Relaxed crystal structures

MnFeB (Fmmm), no spin, relaxed in r2SCAN:
{"group": "Fmmm", "cell": {"a": 6.888, "b": 7.389, "c": 3.981}, "sites": [["Mn", "8g", 0.1614, 0, 0], ["Fe", "8h", 0, 0.348, 0], ["B", "8f", 0.25, 0.25, 0.25]]}

W2CoB (Cmcm), relaxed in r2SCAN:
{"group": "Cmcm", "cell": {"a": 2.798, "b": 9.551, "c": 7.153}, "sites": [["W", "8f", 0, 0.1287, 0.0601], ["Co", "4c", 0, 0.4255, 0.25], ["B", "4c", 0, 0.7646, 0.25]]}
